Relaxed structures from a DFT study of the aqueous equilibrium [CoF4(H2O)2]⁻ ⇌ [CoF4(OH)(H2O)]²⁻ + H⁺

They can include metastable forms and fragments. Learned potentials proposed many of the starting structures.

A dissolved species (1 Co, 4 F, 4 H and 2 O atoms, charge -1, singlet), relaxed in B3LYP-D4 in a continuum of water:
11
pbc="F F F"
Co 0.301 0.417 0.087
F -0.991 1.43 -0.783
F 0.406 1.627 1.466
F 1.657 1.223 -0.855
F 1.49 -0.739 0.924
O -1.18 -0.476 1.026
O 0.152 -0.932 -1.338
H -1.13 -0.251 1.973
H 0.721 -1.675 -1.065
H -1.995 -0.047 0.707
H 0.569 -0.576 -2.143

A dissolved species (1 Co, 4 F, 4 H and 2 O atoms, charge -1, singlet), relaxed in B3LYP-D4 in a continuum of water:
11
pbc="F F F"
Co 0 -0.001 0
F 0.954 0.415 -1.538
F 0.197 1.74 0.611
F -0.197 -1.741 -0.612
F -0.954 -0.416 1.536
O -1.622 0.545 -0.911
O 1.623 -0.546 0.909
H -1.848 1.435 -0.584
H -1.39 0.674 -1.849
H 1.842 -1.441 0.589
H 1.396 -0.664 1.849

A dissolved species (1 Co, 4 F, 4 H and 2 O atoms, charge -1, singlet), relaxed in B3LYP-D4 in a continuum of water:
11
pbc="F F F"
Co 0.134 0.002 -0.039
F -0.294 -0.241 -1.83
F -1.672 -0.02 0.393
F 1.936 0.04 -0.471
F 0.558 0.228 1.754
O 0.038 1.929 -0.229
O 0.207 -1.927 0.146
H -0.901 2.177 -0.144
H 0.474 2.322 0.55
H -0.59 -2.219 0.624
H 0.109 -2.292 -0.753

A dissolved species (1 Co and 4 F atoms, charge -1, singlet), relaxed in B3LYP-D4 in a continuum of water:
5
pbc="F F F"
Co 0.249 0.057 0.206
F 0.24 1.863 0.169
F 0.292 -0.15 -1.539
F -1.462 -0.117 0.571
F 0.681 -1.653 0.593

A dissolved species (1 Co, 4 F, 2 H and 1 O atoms, charge -1, singlet), relaxed in B3LYP-D4 in a continuum of water:
8
pbc="F F F"
Co -0.336 -0.323 0.078
F 0.956 0.385 1.598
F -1.214 -1.405 -1.029
F 1.303 -1.271 0.025
F -1.833 0.549 0.58
O 0.205 0.925 -1.088
H 1.5 -0.313 1.141
H -0.582 1.454 -1.304

A dissolved species (1 Co, 4 F, 4 H and 2 O atoms, charge -1, singlet), relaxed in B3LYP-D4 in a continuum of water:
11
pbc="F F F"
Co -0.52 -0.358 -0.142
F 0.752 -0.927 -1.378
F -1.652 0.306 1.166
F -1.196 -2.056 0.038
F -1.724 0.062 -1.462
O 0.263 1.441 -0.323
O 0.807 -0.782 1.255
H 1.081 0.008 1.753
H 0.975 1.365 -0.984
H -0.397 2.034 -0.723
H 1.61 -1.093 0.801

A dissolved species (1 Co, 4 F, 4 H and 2 O atoms, charge -1, singlet), relaxed in B3LYP-D4 in a continuum of water:
11
pbc="F F F"
Co -0.602 -0.073 -0.417
F -0.081 -1.837 -0.678
F -0.96 0.177 -2.201
F -2.337 -0.575 -0.089
F -0.957 1.711 -0.042
O -0.204 -0.359 1.497
O 1.262 0.487 -0.761
H 1.906 0.044 -0.181
H 0.171 -1.254 1.58
H 0.48 0.244 1.838
H 1.321 1.435 -0.545

A dissolved species (1 Co, 4 F, 4 H and 2 O atoms, charge -1, singlet), relaxed in B3LYP-D4 in a continuum of water:
11
pbc="F F F"
Co -0.25 -0.7 -0.134
F -0.148 -2.298 0.765
F 1.349 -1.011 -1.023
F -1.231 -1.48 -1.477
F -1.776 -0.193 0.796
O -0.361 1.025 -1.092
O 0.804 0.149 1.305
H 0.285 0.847 1.742
H 0.525 1.373 -1.292
H 1.597 0.589 0.951
H -0.795 1.698 -0.539

A dissolved species (1 Co, 4 F, 2 H and 1 O atoms, charge -1, quintet), relaxed in B3LYP-D4 in a continuum of water:
8
pbc="F F F"
Co -0.148 0.453 0.59
F -0.764 -1.218 1.148
F -1.381 1.302 -0.449
F -0.606 1.392 2.168
F 1.65 0.593 0.849
O 0.453 -0.464 -1.324
H -0.298 -0.873 -1.785
H 1.093 -1.185 -1.197

A dissolved species (1 Co and 4 F atoms, charge -1, quintet), relaxed in B3LYP-D4 in a continuum of water:
5
pbc="F F F"
Co 0 0 -0.001
F 0.146 0.815 -1.621
F 0.583 1.04 1.373
F 0.994 -1.507 -0.226
F -1.723 -0.348 0.475

A dissolved species (1 Co, 4 F, 4 H and 2 O atoms, charge -1, quintet), relaxed in B3LYP-D4 in a continuum of water:
11
pbc="F F F"
Co 0.006 0 -0.004
F 1.577 0.242 -1.123
F 0.821 -1.454 0.825
F -1.565 -0.239 1.116
F -0.808 1.46 -0.825
O -0.819 -1.289 -1.491
O 0.833 1.292 1.483
H -1.322 -2.031 -1.115
H 1.265 2.076 1.103
H -0.122 -1.697 -2.032
H 0.134 1.639 2.063

A dissolved species (1 Co, 4 F, 2 H and 1 O atoms, charge -1, quintet), relaxed in B3LYP-D4 in a continuum of water:
8
pbc="F F F"
Co -0.423 -0.444 0.435
F 1.285 -0.893 0.964
F -0.861 1.122 1.321
F -1.282 -1.118 -1.015
F -1.302 -1.606 1.643
O 0.479 0.917 -1.041
H 1.066 1.568 -0.623
H 1.038 0.453 -1.686

A dissolved species (1 Co, 4 F, 4 H and 2 O atoms, charge -1, quintet), relaxed in B3LYP-D4 in a continuum of water:
11
pbc="F F F"
Co -0.656 -0.042 0.147
F -2.21 0.799 -0.575
F -0.596 -1.449 -1.052
F -0.114 1.39 1.192
F -1.617 -0.962 1.514
O 1.231 -0.941 0.91
O 0.595 0.973 -1.388
H 1.138 -1.901 1.025
H 1.421 -0.6 1.799
H 0.538 1.937 -1.287
H 0.271 0.794 -2.286

A dissolved species (1 Co, 4 F, 4 H and 2 O atoms, charge -1, quintet), relaxed in B3LYP-D4 in a continuum of water:
11
pbc="F F F"
Co -0.468 -0.485 -0.108
F -1.996 -1.048 0.886
F -1.299 0.903 -1.006
F -0.692 -1.792 -1.482
F 0.781 -1.432 0.879
O -0.079 1.093 1.417
O 1.355 0.272 -1.139
H 1.201 0.425 -2.086
H -0.797 1.746 1.431
H 2.056 -0.4 -1.103
H -0.063 0.718 2.313

A dissolved species (1 Co, 4 F, 4 H and 2 O atoms, charge -1, quintet), relaxed in B3LYP-D4 in a continuum of water:
11
pbc="F F F"
Co -0.619 -0.662 -0.063
F -2.201 -1.058 0.927
F -1.387 0.556 -1.225
F -0.784 -2.184 -1.199
F 0.577 -1.417 1.132
O -0.324 1.144 1.216
O 1.251 -0.1 -1.148
H 1.202 0.814 -1.471
H 0.518 1.076 1.696
H 2.007 -0.113 -0.538
H -0.24 1.944 0.672

A dissolved species (1 Co, 4 F, 4 H and 2 O atoms, charge -1, quintet), relaxed in B3LYP-D4 in a continuum of water:
11
pbc="F F F"
Co 0.83 0.364 0.02
F 0.004 1.351 -1.316
F 2.436 -0.004 -0.941
F 1.083 -0.895 1.35
F 1.572 1.848 0.961
O -1.102 0.722 1.077
O -0.152 -1.338 -1.043
H -1.775 0.987 0.429
H -0.582 -1.946 -0.419
H -0.873 -0.992 -1.594
H -1.443 -0.095 1.476

A dissolved species (1 Co, 4 F, 4 H and 2 O atoms, charge -1, quintet), relaxed in B3LYP-D4 in a continuum of water:
11
pbc="F F F"
Co -0.043 0.028 -0.16
F 0.774 -1.569 -0.904
F 0.518 -0.47 1.547
F -0.606 0.527 -1.859
F -0.855 1.628 0.586
O 1.777 1.104 -0.454
O -1.866 -1.043 0.133
H 2.565 0.563 -0.278
H -1.709 -1.968 0.387
H 1.844 1.863 0.15
H -2.399 -0.665 0.852

A dissolved species (1 Co, 4 F, 2 H and 1 O atoms, charge -1, quintet), relaxed in B3LYP-D4 in a continuum of water:
8
pbc="F F F"
Co -0.173 -0.69 0.248
F -0.65 -2.479 0.633
F -1.118 -0.019 1.645
F -0.852 -0.676 -1.477
F 1.638 -1.009 0.113
O 0.417 1.411 -0.057
H -0.33 1.969 -0.33
H 1.066 1.493 -0.775

A dissolved species (1 Co, 4 F, 4 H and 2 O atoms, charge -1, quintet), relaxed in B3LYP-D4 in a continuum of water:
11
pbc="F F F"
Co -0.689 -0.105 -0.572
F 0.082 -1.792 -0.514
F -0.823 0.003 -2.471
F -2.489 -0.688 -0.342
F -0.989 1.686 -0.225
O -0.415 -0.211 1.641
O 1.441 0.537 -0.741
H 1.991 -0.252 -0.604
H -0.013 0.601 1.99
H 0.213 -0.919 1.86
H 1.69 1.142 -0.023

A dissolved species (1 Co, 4 F, 2 H and 1 O atoms, charge -1, quintet), relaxed in B3LYP-D4 in a continuum of water:
8
pbc="F F F"
Co -0.535 -0.248 -0.462
F -1.776 -0.819 -1.773
F 0.681 0.422 -1.656
F -1.544 1.191 0.149
F -0.582 -1.829 0.431
O 0.878 0.307 1.136
H 1.2 1.219 1.044
H 1.678 -0.243 1.131

A dissolved species (1 Co, 4 F, 2 H and 1 O atoms, charge -1, quintet), relaxed in B3LYP-D4 in a continuum of water:
8
pbc="F F F"
Co 0.277 -0.061 0.688
F 1.894 0.728 0.262
F 0.648 -0.327 2.522
F -0.045 -1.826 0.392
F -0.904 1.336 0.915
O -0.26 0.107 -1.452
H -0.961 0.77 -1.564
H -0.648 -0.727 -1.764

A dissolved species (1 Co, 4 F, 2 H and 1 O atoms, charge -1, quintet), relaxed in B3LYP-D4 in a continuum of water:
8
pbc="F F F"
Co 0.224 -0.647 -0.293
F -1.562 -0.833 -0.599
F 0.694 -1.355 1.367
F 0.722 -2.149 -1.326
F 1.556 0.422 -0.931
O -0.407 1.196 0.769
H -1.332 1.406 0.56
H 0.104 1.959 0.452

A dissolved species with 12 outer waters (1 Co, 4 F, 28 H and 14 O atoms, charge -1, quintet), relaxed in B3LYP-D4 in a continuum of water:
47
pbc="F F F"
Co -0.707 0.228 0.585
F -2.346 0.94 -0.233
F -0.619 -1.241 -0.583
F -0.523 1.724 1.66
F -1.746 -0.746 1.893
O 1.1 -0.506 1.414
O 0.456 1.256 -0.851
H 1.087 -1.497 1.586
H 1.379 -0.08 2.272
H 0.398 2.242 -0.741
H 0.173 1.083 -1.788
O -1.917 -1.345 -2.99
H -2.778 -0.927 -2.759
H -1.484 -1.454 -2.118
O -2.503 3.591 -0.301
H -3.042 3.828 -1.07
H -2.486 2.603 -0.291
O -4.132 -0.017 -1.947
H -3.513 0.378 -1.286
H -4.452 0.732 -2.472
O -1.641 -3.365 2.028
H -1.74 -2.378 2.002
H -1.962 -3.63 2.903
O 0.189 3.945 -0.582
H 0.388 4.4 -1.414
H -0.801 3.934 -0.521
O 1.976 0.67 3.678
H 2.922 0.493 3.79
H 1.915 1.623 3.426
O 3.301 -0.276 -0.263
H 4.009 -0.788 0.156
H 2.553 -0.307 0.379
O -0.274 0.805 -3.425
H -0.803 1.548 -3.754
H -0.907 0.044 -3.371
O 1.709 -1.892 -1.899
H 0.855 -1.641 -1.49
H 2.359 -1.319 -1.434
O 1.101 -3.117 1.856
H 0.139 -3.328 1.927
H 1.412 -3.561 1.031
O 1.974 -4.239 -0.521
H 2.91 -4.489 -0.495
H 1.938 -3.422 -1.083
O 1.418 3.202 2.758
H 2.029 3.522 2.077
H 0.686 2.773 2.26

A dissolved species with 12 outer waters (1 Co, 4 F, 28 H and 14 O atoms, charge -1, quintet), relaxed in B3LYP-D4 in a continuum of water:
47
pbc="F F F"
Co -0.82 -0.397 0.441
F -2.619 -0.216 -0.232
F -0.301 -1.482 -0.965
F -1.086 0.893 1.803
F -1.397 -1.842 1.612
O 1.171 -0.593 1.132
O -0.18 1.276 -0.733
H 1.454 -1.501 1.454
H 1.396 0.082 1.818
H -0.736 2.054 -0.492
H -0.288 1.143 -1.722
O -2.943 2.072 -3.699
H -3.242 2.115 -2.751
H -2.914 2.994 -3.997
O 2.196 2.532 -0.005
H 1.366 2.131 -0.355
H 2.209 3.44 -0.343
O -0.49 0.956 -3.347
H 0.17 1.46 -3.847
H -1.36 1.392 -3.548
O 1.45 1.707 2.591
H 0.48 1.671 2.483
H 1.766 2.145 1.77
O 3.408 0.014 -0.458
H 2.625 -0.29 0.052
H 3.256 0.977 -0.521
O 2.009 -3.051 1.65
H 1.237 -3.513 2.052
H 1.967 -3.277 0.688
O -1.693 3.21 0.522
H -1.26 4.021 0.829
H -1.572 2.55 1.236
O -3.686 2.035 -1.093
H -3.328 1.161 -0.793
H -3.132 2.671 -0.597
O -0.373 -4.059 2.641
H -0.451 -4.006 3.606
H -0.802 -3.237 2.302
O 1.672 -3.366 -1.076
H 2.397 -2.909 -1.563
H 0.936 -2.717 -1.081
O 3.622 -1.873 -2.405
H 3.608 -1.121 -1.76
H 4.516 -2.24 -2.345
O -3.712 -1.431 2.913
H -3.664 -2.004 3.693
H -2.862 -1.582 2.44

A dissolved species with 12 outer waters (1 Co, 4 F, 28 H and 14 O atoms, charge -1, singlet), relaxed in B3LYP-D4 in a continuum of water:
47
pbc="F F F"
Co -0.062 0.629 0.362
F -1.249 1.835 -0.429
F -0.146 1.607 1.932
F 1.411 1.632 -0.198
F 1.112 -0.584 1.146
O -1.519 -0.502 0.934
O -0.064 -0.34 -1.315
H -1.595 -0.619 1.934
H 0.684 -1.011 -1.409
H -2.392 -0.16 0.59
H 0.048 0.281 -2.099
O 0.286 0.647 4.348
H 1.138 0.174 4.219
H 0.151 1.085 3.471
O 3.524 0.099 -0.856
H 3.972 0.574 -1.571
H 2.767 0.678 -0.599
O 1.277 -3.237 0.76
H 0.33 -3.422 0.568
H 1.254 -2.288 1.012
O -3.601 0.536 -0.385
H -3.431 -0.073 -1.141
H -2.934 1.243 -0.518
O 2.62 -0.556 3.355
H 2.776 -1.492 3.55
H 2.111 -0.555 2.511
O 0.177 1.204 -3.453
H 0.769 0.794 -4.1
H 0.65 2.02 -3.142
O 1.365 3.337 -2.254
H 0.563 3.863 -2.039
H 1.459 2.756 -1.463
O -2.591 -1.126 -2.373
H -1.7 -1.01 -1.979
H -2.797 -2.066 -2.265
O -1.723 -0.969 3.514
H -1.516 -1.906 3.654
H -0.976 -0.467 3.936
O -1.053 4.351 -1.284
H -1.756 4.463 -1.941
H -1.168 3.434 -0.941
O 1.943 -2.018 -1.663
H 1.833 -2.597 -0.873
H 2.63 -1.356 -1.405
O -1.469 -3.252 0.233
H -1.602 -3.356 -0.721
H -1.506 -2.283 0.387

A dissolved species with 12 outer waters (1 Co, 4 F, 28 H and 14 O atoms, charge -1, singlet), relaxed in B3LYP-D4 in a continuum of water:
47
pbc="F F F"
Co -0.402 0.233 -0.095
F -1.314 1.125 -1.459
F -0.331 1.814 0.891
F 1.229 0.676 -0.89
F 0.492 -0.71 1.24
O -2.079 -0.143 0.751
O -0.524 -1.396 -1.118
H -1.984 -0.33 1.73
H 0.131 -2.053 -0.761
H -2.598 -0.892 0.338
H -0.27 -1.281 -2.081
O 0.279 -1.184 -3.65
H 0.175 -0.218 -3.852
H -0.265 -1.655 -4.3
O -0.007 1.508 -3.753
H -0.661 1.859 -4.376
H -0.474 1.469 -2.884
O -3.641 -1.915 -0.487
H -3.212 -2.766 -0.661
H -3.578 -1.415 -1.341
O -0.082 1.654 3.548
H 0.822 1.276 3.568
H -0.216 1.8 2.583
O 4.283 -1.346 3.696
H 3.596 -0.733 3.336
H 4.477 -1.953 2.966
O 1.528 -2.847 -0.08
H 1.406 -2.166 0.612
H 2.101 -2.406 -0.75
O 2.357 0.39 2.789
H 1.681 -0.089 2.254
H 2.716 1.035 2.135
O 2.689 -1.243 -2.069
H 2.063 -1.438 -2.792
H 2.238 -0.498 -1.608
O -3.256 -0.296 -2.652
H -4 0.302 -2.817
H -2.563 0.264 -2.231
O -1.816 -0.462 3.386
H -2.632 -0.245 3.863
H -1.199 0.293 3.57
O -2.314 3.592 0.518
H -2.401 4.005 1.39
H -1.603 2.922 0.632
O 2.981 2.03 0.633
H 3.844 1.87 0.222
H 2.333 1.563 0.054

A dissolved species (1 Co, 4 F, 3 H and 2 O atoms, charge -2, singlet), relaxed in B3LYP-D4 in a continuum of water:
10
pbc="F F F"
Co -0.253 0.156 -0.027
F -1.054 -0.973 1.235
F 0.601 1.24 -1.301
F -1.191 -0.714 -1.399
F 0.826 0.891 1.332
O -1.604 1.419 0.218
O 1.259 -1.177 -0.276
H -2.176 1.01 0.886
H 1.882 -0.934 0.432
H 1.711 -0.918 -1.098

A dissolved species (1 Co, 4 F, 3 H and 2 O atoms, charge -2, singlet), relaxed in B3LYP-D4 in a continuum of water:
10
pbc="F F F"
Co -0.133 -0.265 0.015
F -1.277 0.402 1.339
F -0.995 0.824 -1.26
F 0.841 -1.196 1.321
F 1.057 -0.876 -1.304
O -1.281 -1.706 -0.279
O 1.107 1.323 0.268
H -1.974 -1.579 0.386
H 0.711 1.991 -0.321
H 1.944 1.082 -0.165

A dissolved species (1 Co, 4 F, 3 H and 2 O atoms, charge -2, singlet), relaxed in B3LYP-D4 in a continuum of water:
10
pbc="F F F"
Co 0.145 -0.471 0.032
F 0.198 -0.511 -1.845
F 0.291 -2.318 0.145
F 0.051 -0.32 1.898
F 2.044 -0.235 0.09
O 0.102 1.515 -0.104
O -1.734 -0.54 -0.034
H 1.052 1.731 -0.065
H -1.988 -0.571 0.901
H -0.161 1.719 -1.019

A dissolved species (1 Co, 4 F, 3 H and 2 O atoms, charge -2, singlet), relaxed in B3LYP-D4 in a continuum of water:
10
pbc="F F F"
Co 0.345 0.413 0.132
F -0.785 1.589 -0.795
F 0.082 1.378 1.753
F 1.38 -0.854 1.057
F 1.833 1.44 -0.294
O 0.496 -0.625 -1.439
O -1.231 -0.706 0.602
H 0.116 -0.056 -2.125
H -1.328 -1.27 -0.188
H -0.909 -1.31 1.295

A dissolved species (1 Co, 4 F, 3 H and 2 O atoms, charge -2, singlet), relaxed in B3LYP-D4 in a continuum of water:
10
pbc="F F F"
Co 0.108 -0.227 0.246
F 1.282 0.526 -1.007
F 0.133 -1.84 -0.712
F -0.055 1.448 1.093
F -1.12 -0.956 1.46
O -1.446 0.394 -0.91
O 1.541 -0.747 1.32
H -1.683 1.252 -0.515
H 2.316 -0.471 0.806
H -1.076 0.62 -1.781

A dissolved species (1 Co, 4 F, 3 H and 2 O atoms, charge -2, singlet), relaxed in B3LYP-D4 in a continuum of water:
10
pbc="F F F"
Co -0.17 0.004 -0.309
F 1.212 -0.513 -1.468
F 0.094 -1.562 0.688
F -1.417 0.602 0.973
F -0.394 1.602 -1.269
O -1.474 -0.841 -1.342
O 1.21 0.93 0.86
H -1.484 -1.744 -0.992
H 0.67 1.285 1.588
H 1.754 0.237 1.272

A dissolved species (1 Co, 4 F, 3 H and 2 O atoms, charge -2, singlet), relaxed in B3LYP-D4 in a continuum of water:
10
pbc="F F F"
Co 0.516 0.194 0.211
F 2.003 1.252 -0.143
F 0.136 1.156 1.775
F 0.776 -0.816 -1.352
F 1.575 -1.039 1.207
O -0.642 1.335 -0.751
O -1.067 -0.955 0.568
H -0.538 1.045 -1.67
H -1.793 -0.442 0.165
H -0.966 -1.731 -0.011

A dissolved species (1 Co, 4 F, 1 H and 1 O atoms, charge -2, quintet), relaxed in B3LYP-D4 in a continuum of water:
7
pbc="F F F"
Co 0.182 0.308 0.125
F -1.508 0.762 -0.785
F 1.867 -0.11 1.032
F -0.517 0.949 1.731
F 1.13 1.183 -1.22
O -0.154 -1.522 -0.204
H -1 -1.57 -0.679

A dissolved species (1 Co, 4 F, 1 H and 1 O atoms, charge -2, quintet), relaxed in B3LYP-D4 in a continuum of water:
7
pbc="F F F"
Co 0.161 0.051 -0.259
F 0.956 -1.353 -1.238
F -0.889 0.608 -1.815
F 1.107 -0.505 1.383
F 1.264 1.579 -0.415
O -1.419 -0.049 0.723
H -1.18 -0.33 1.622

A dissolved species (1 Co, 4 F, 1 H and 1 O atoms, charge -2, quintet), relaxed in B3LYP-D4 in a continuum of water:
7
pbc="F F F"
Co -0.305 0.058 0.01
F -0.888 1.02 1.54
F -0.937 1.486 -1.173
F 0.427 -1.379 1.149
F -1.685 -1.078 -0.576
O 1.404 0.267 -0.696
H 1.984 -0.375 -0.255

A dissolved species with 12 outer waters (1 Co, 4 F, 25 H and 13 O atoms, charge -2, quintet), relaxed in B3LYP-D4 in a continuum of water:
43
pbc="F F F"
Co 0.719 1.365 -0.481
F 1.184 0.284 -1.99
F -0.908 1.898 -1.501
F 2.436 0.83 0.361
F 1.319 3.146 -0.552
O -0.276 0.738 0.891
H 0.14 0.103 1.532
O 3.596 -0.695 -2.814
H 3.34 -1.632 -2.956
H 2.77 -0.282 -2.485
O 2.588 -3.354 -3.033
H 2.177 -3.532 -3.892
H 1.843 -3.066 -2.447
O 2.517 -1.776 0.754
H 2.606 -0.808 0.563
H 3.417 -2.13 0.8
O -2.324 -0.189 -2.308
H -1.754 0.588 -2.08
H -1.716 -0.845 -2.681
O -1.669 -2.668 1.883
H -2.308 -2.867 2.583
H -2.1 -1.968 1.331
O -2.603 -0.528 0.432
H -2.632 -0.568 -0.553
H -1.762 -0.028 0.603
O -2.67 3.4 -0.175
H -3.223 2.783 0.355
H -2.057 2.818 -0.684
O 0.719 -2.323 -1.297
H 0.736 -1.399 -1.627
H 1.33 -2.276 -0.527
O 2.354 1.141 3.051
H 2.423 1.102 2.07
H 1.702 0.447 3.247
O -0.433 4.621 0.99
H 0.243 4.144 0.464
H -1.28 4.233 0.674
O 0.574 -1.21 2.628
H -0.211 -1.781 2.448
H 1.297 -1.585 2.078
O -4.242 1.531 1.21
H -3.705 0.735 0.964
H -4.157 1.6 2.172

A dissolved species with 12 outer waters (1 Co, 4 F, 25 H and 13 O atoms, charge -2, quintet), relaxed in B3LYP-D4 in a continuum of water:
43
pbc="F F F"
Co -0.087 -0.937 0.577
F 0.463 -2.292 -0.563
F -0.438 0.147 -1.026
F 0.453 -2.082 2.099
F 1.109 0.404 1.237
O -1.774 -0.628 1.247
H -1.909 -1.038 2.134
O 1.417 3.075 1.579
H 0.623 3.43 1.113
H 1.279 2.103 1.55
O -0.939 -1.087 -3.317
H -1.326 -0.414 -3.896
H -0.741 -0.613 -2.472
O 3.487 0.008 0.029
H 3.22 -0.499 -0.773
H 2.636 0.179 0.491
O -3.928 -1.231 -0.33
H -4.566 -1.672 0.251
H -3.156 -1.025 0.252
O -1.679 -2.081 3.654
H -0.788 -2.181 3.24
H -1.531 -1.541 4.445
O 3.153 -2.374 1.825
H 2.182 -2.276 1.944
H 3.397 -1.634 1.238
O 3.093 2.757 -0.662
H 2.6 2.979 0.161
H 3.375 1.828 -0.515
O -2.647 1.976 1.071
H -2.318 1.047 1.139
H -3.438 1.914 0.515
O -0.798 3.798 0.054
H -0.367 3.369 -0.723
H -1.458 3.14 0.373
O 0.599 2.428 -1.947
H 0.278 1.557 -1.615
H 1.505 2.521 -1.576
O 2.531 -1.482 -2.119
H 1.762 -1.847 -1.628
H 3.082 -2.252 -2.328
O -2.877 -2.87 -2.353
H -3.278 -2.335 -1.632
H -2.202 -2.269 -2.742

A dissolved species with 12 outer waters (1 Co, 4 F, 27 H and 14 O atoms, charge -2, singlet), relaxed in B3LYP-D4 in a continuum of water:
46
pbc="F F F"
Co -0.168 0.832 0.11
F -1.215 0.911 1.671
F -1.325 2.056 -0.721
F 0.958 -0.404 0.952
F 0.914 0.85 -1.428
O -1.167 -0.594 -0.556
O 0.907 2.332 0.826
H -1.904 -0.211 -1.056
H 0.828 3.103 0.213
H 1.882 2.121 0.896
O -2.086 -4.249 -1.583
H -1.327 -3.679 -1.861
H -1.695 -5.119 -1.413
O 2.182 -2.398 -0.328
H 1.509 -2.563 -1.027
H 1.738 -1.711 0.22
O 0.009 1.656 3.927
H -0.462 1.388 3.1
H -0.506 1.26 4.646
O -3.635 -0.241 1.71
H -3.445 -1.15 1.405
H -2.741 0.173 1.745
O 2.28 0.16 3.189
H 1.801 -0.159 2.39
H 1.601 0.732 3.611
O 0.134 4.241 -0.988
H 0.634 4.234 -1.819
H -0.524 3.511 -1.078
O -2.309 -2.609 0.782
H -1.83 -1.85 0.348
H -2.367 -3.271 0.063
O 0.672 -0.372 -3.797
H 1.571 -0.377 -4.157
H 0.745 0.109 -2.939
O 3.493 1.692 1.164
H 3.597 1.041 0.429
H 3.262 1.156 1.956
O -0.043 -2.471 -2.053
H 0.22 -1.976 -2.856
H -0.446 -1.751 -1.48
O 3.452 0.055 -1.103
H 3.264 -0.881 -0.883
H 2.547 0.41 -1.266
O -3.983 1.456 -0.547
H -3.041 1.723 -0.621
H -3.983 0.831 0.209

A dissolved species with 12 outer waters (1 Co, 4 F, 27 H and 14 O atoms, charge -2, singlet), relaxed in B3LYP-D4 in a continuum of water:
46
pbc="F F F"
Co -0.095 0.642 0.509
F -1.084 1.543 1.822
F -1.331 1.19 -0.795
F 1.192 0.177 1.8
F 0.92 -0.287 -0.763
O -1.058 -0.927 0.836
O 0.871 2.323 0.13
H -1.712 -0.717 1.519
H 1.276 2.369 -0.784
H 1.592 2.477 0.787
O 0.098 3.293 3.447
H -0.369 2.671 2.837
H -0.194 4.176 3.176
O -3.806 0.226 -0.928
H -2.89 0.596 -0.915
H -3.652 -0.728 -1.043
O -0.978 -4.684 -0.636
H -0.436 -4.205 0.045
H -0.366 -4.856 -1.367
O -0.499 1.354 -3.328
H -0.391 0.386 -3.447
H -0.853 1.398 -2.409
O -0.187 -1.433 -2.905
H 0.299 -1.051 -2.138
H -1.017 -1.743 -2.477
O 2.749 -1.931 1.343
H 3.232 -2.067 2.172
H 2.21 -1.116 1.492
O 0.232 -3.224 1.304
H -0.244 -2.356 1.174
H 1.178 -2.964 1.302
O -2.271 -2.227 -1.183
H -1.827 -1.721 -0.445
H -1.957 -3.149 -1.054
O 2.515 2.437 2.337
H 1.782 2.877 2.826
H 2.208 1.504 2.294
O 1.876 2.435 -2.358
H 1.101 2.033 -2.82
H 2.52 1.7 -2.252
O 3.377 0.186 -1.6
H 3.963 0.409 -0.862
H 2.512 -0.041 -1.18
O -3.77 1.052 1.807
H -3.901 0.71 0.897
H -2.813 1.267 1.834
